Relaxed structures from a DFT study of these cases:
- tetrakis(tert-butoxo)hafnium adsorbed on a full inhibitor layer of butanethiol (bound by BuSH + OH* → C4H9S* + H2O; 3.3 per nm²) on amorphous HfO2 with 6.7 OH per nm²
- the reaction O-H* + Hf(OtBu)4 → O-Hf(OtBu)3* + tBuOH (Hf(OtBu)4 = tetrakis(tert-butoxo)hafnium) at a full inhibitor layer of butanethiol (bound by BuSH + OH* → C4H9S* + H2O; 3.3 per nm²) on amorphous HfO2 with 6.7 OH per nm²
- the reaction [C4H9S]* + Hf(OtBu)4 → OtBu* + [C4H9S]Hf(OtBu)3 (Hf(OtBu)4 = tetrakis(tert-butoxo)hafnium) at a full inhibitor layer of butanethiol (bound by BuSH + OH* → C4H9S* + H2O; 3.3 per nm²) on amorphous HfO2 with 6.7 OH per nm²
- tetrakis(tert-butoxo)hafnium adsorbed on a full inhibitor layer of butanethiol (bound by BuSH + OH* → C4H9S* + H2O; 3.3 per nm²), less one molecule per cell, on amorphous HfO2 with 6.7 OH per nm²
- the reaction O-H* + Hf(OtBu)4 → O-Hf(OtBu)3* + tBuOH (Hf(OtBu)4 = tetrakis(tert-butoxo)hafnium) at a full inhibitor layer of butanethiol (bound by BuSH + OH* → C4H9S* + H2O; 3.3 per nm²), less one molecule per cell, on amorphous HfO2 with 6.7 OH per nm²
- the reaction [C4H9S]* + Hf(OtBu)4 → OtBu* + [C4H9S]Hf(OtBu)3 (Hf(OtBu)4 = tetrakis(tert-butoxo)hafnium) at a full inhibitor layer of butanethiol (bound by BuSH + OH* → C4H9S* + H2O; 3.3 per nm²), less one molecule per cell, on amorphous HfO2 with 6.7 OH per nm²

They can include metastable forms and reference structures, such as a clean host or a free molecule. Learned potentials proposed many of the starting structures, and made any amorphous part.

A slab (C12H38Hf28O61S2), relaxed in r2SCAN+rVV10 with the first 49 atoms held:
141
Lattice="11.0452 0 0 -0.3012 10.8186 0 0 0 35" pbc="T T F"
H 3.936 6.808 6
O 4.147 7.473 6.655
H 0.503 1.544 7.021
H 2.618 3.776 7.005
O 1.034 0.885 7.479
O 1.971 3.436 7.627
H 6.892 8.544 7.691
O 1.544 9.102 7.869
O 9.528 8.735 8.066
Hf 3.057 7.979 8.209
H 4.377 10.627 8.22
O 2.018 6.307 8.3
O 4.565 9.685 8.311
O 6.901 8.257 8.61
Hf -0.088 9.996 8.559
O 10.165 4.413 8.75
Hf 2.333 1.742 8.914
O 4.261 1.958 8.916
Hf 1.026 4.792 8.981
H 6.879 6.044 8.958
O 9.872 0.572 9.287
O 6.962 5.309 9.578
O 7.571 2.533 9.751
Hf 8.725 8.243 9.782
O 1.72 0.124 9.932
Hf 5.617 9.168 10.042
O 1.548 3.061 10.13
Hf 8.717 4.309 10.109
O 3.958 7.954 10.117
Hf 5.618 2.347 10.356
O 9.403 6.454 10.389
O 10.53 9.066 10.431
O 5.564 0.263 10.567
Hf 8.797 1.012 10.78
O 7.66 9.826 10.836
O 0.983 5.385 10.872
O 5.046 4.194 10.951
O 6.887 7.56 10.973
O 9.74 2.813 11.216
Hf 6.206 5.764 11.69
O 1.466 8.172 11.661
Hf 0.733 10.249 11.7
Hf -0.152 6.857 11.828
Hf 0.517 3.438 11.92
O 7.726 4.499 11.956
O 4.279 2.079 12.061
O 6.846 1.814 12.203
Hf 3.387 7.977 12.179
O 5.192 9.052 12.168
O 9.964 0.181 12.259
O 0.999 1.496 12.35
O 4.169 6.147 12.348
O 10.288 5.032 12.61
O 2.802 10.199 12.582
Hf 5.113 0.312 12.68
Hf 7.368 8.734 12.737
Hf 4.036 3.966 12.802
O 9.381 8.089 12.809
O 2.055 4.141 13.183
O 6.747 6.893 13.407
O 6.653 10.462 13.542
Hf 7.377 3.176 13.602
O 5.791 4.412 13.602
O 0.421 9.88 13.709
O 0.392 6.842 13.93
Hf 10.778 1.065 13.987
O -0.016 3.139 14.244
O 2.99 8.09 14.238
O 8.844 1.795 14.28
O 4.418 0.181 14.646
O 3.831 2.81 14.556
Hf 10.307 5.121 14.596
Hf 2.227 10.087 14.742
O 8.3 4.722 14.807
Hf 10.148 8.595 14.757
O 7.869 8.677 14.897
O 1.573 1.155 15.026
O 6.473 1.957 15.081
Hf 1.946 3.322 15.132
Hf 7.879 0.265 15.153
Hf 7.511 6.606 15.185
O 9.563 10.519 15.341
Hf 1.946 6.826 15.412
O 3.303 5.245 15.542
O 9.481 6.81 15.627
O 0.824 5.008 15.865
O 0.897 8.59 15.85
Hf 4.643 1.722 16.021
O 6.124 6.4 16.624
O 2.838 2.602 16.886
O 5.285 3.53 17.137
H 6.242 3.564 17.239
O 2.996 7.128 17.212
S 3.109 10.415 17.223
H 8.09 8.781 17.294
S 6.79 0.46 17.434
Hf 4.228 5.371 17.352
H 1.355 0.769 17.497
H 6.279 6.637 17.57
H 3.072 8.016 17.597
H 2.797 3.157 17.703
H 5.609 9.064 17.718
C 1.907 0.083 18.14
H 10.405 8.366 18.326
C 7.688 8.888 18.307
C 6.367 9.64 18.251
H 1.011 9.996 18.264
O 2.845 4.544 18.553
H 1.956 4.897 18.627
H 7.47 7.874 18.666
H 9.072 10.456 18.82
O 5.259 6.143 18.929
C 8.762 9.48 19.208
H 2.982 1.518 19.327
C 9.962 8.546 19.311
H 5.982 9.829 19.256
H 0.541 2.059 19.395
C 2.228 0.737 19.474
H 9.663 7.577 19.721
H 10.741 8.953 19.958
C 0.989 1.358 20.11
H 2.673 0.002 20.155
H 3.903 8.018 20.185
H 8.339 9.658 20.203
H 0.236 0.583 20.287
C 5.113 6.236 20.346
H 2.969 6.512 20.275
H 4.181 4.291 20.509
H 7.247 6.446 20.622
H 6.369 7.988 20.585
H 5.944 4.274 20.689
C 3.848 7.033 20.658
C 5.032 4.826 20.928
C 6.329 6.953 20.926
H 2.028 2.884 21.238
C 1.305 2.084 21.41
H 3.727 7.173 21.734
H 0.411 2.528 21.851
H 4.927 4.86 22.015
H 6.286 6.957 22.017
H 1.735 1.4 22.146

A molecule (C16H36HfO3S), relaxed in r2SCAN+rVV10:
57
C16H36HfO3S
C -3.082 1.805 -3.281
C -2.259 0.773 -4.042
C -1.014 0.302 -3.29
C 0.023 1.399 -3.094
S 1.592 0.808 -2.328
H -2.528 2.733 -3.128
H -3.998 2.056 -3.819
H -3.365 1.424 -2.297
H -1.959 1.179 -5.014
H -2.884 -0.099 -4.255
H -1.318 -0.097 -2.313
H -0.546 -0.529 -3.824
H -0.369 2.211 -2.481
H 0.308 1.82 -4.061
Hf 0.721 0.043 -0.167
C -1.104 -3.289 -1.732
C -0.537 -3.016 -0.342
C 0.682 -3.894 -0.075
C -1.603 -3.227 0.729
O -0.128 -1.665 -0.292
H -0.347 -3.083 -2.49
H -1.421 -4.329 -1.826
H -1.964 -2.644 -1.92
H 0.417 -4.953 -0.1
H 1.448 -3.708 -0.829
H 1.099 -3.665 0.908
H -1.191 -3.005 1.716
H -2.449 -2.561 0.55
H -1.962 -4.257 0.726
C 4.228 -1.232 1.471
C 3.149 -0.316 2.036
C 2.407 -0.994 3.183
C 3.74 1.017 2.482
O 2.216 -0.053 1.001
H 4.98 -1.46 2.229
H 3.784 -2.168 1.129
H 4.72 -0.753 0.623
H 1.956 -1.927 2.839
H 1.616 -0.343 3.558
H 3.087 -1.221 4.007
H 4.478 0.869 3.272
H 4.224 1.512 1.639
H 2.951 1.669 2.861
C -2.545 2.619 0.732
C -1.123 2.361 1.216
C -1.121 1.877 2.663
C -0.262 3.61 1.064
O -0.566 1.34 0.405
H -3.026 3.395 1.33
H -2.533 2.941 -0.31
H -3.138 1.705 0.804
H -1.551 2.628 3.328
H -0.098 1.674 2.987
H -1.704 0.959 2.753
H -0.657 4.433 1.662
H -0.233 3.921 0.018
H 0.76 3.404 1.389
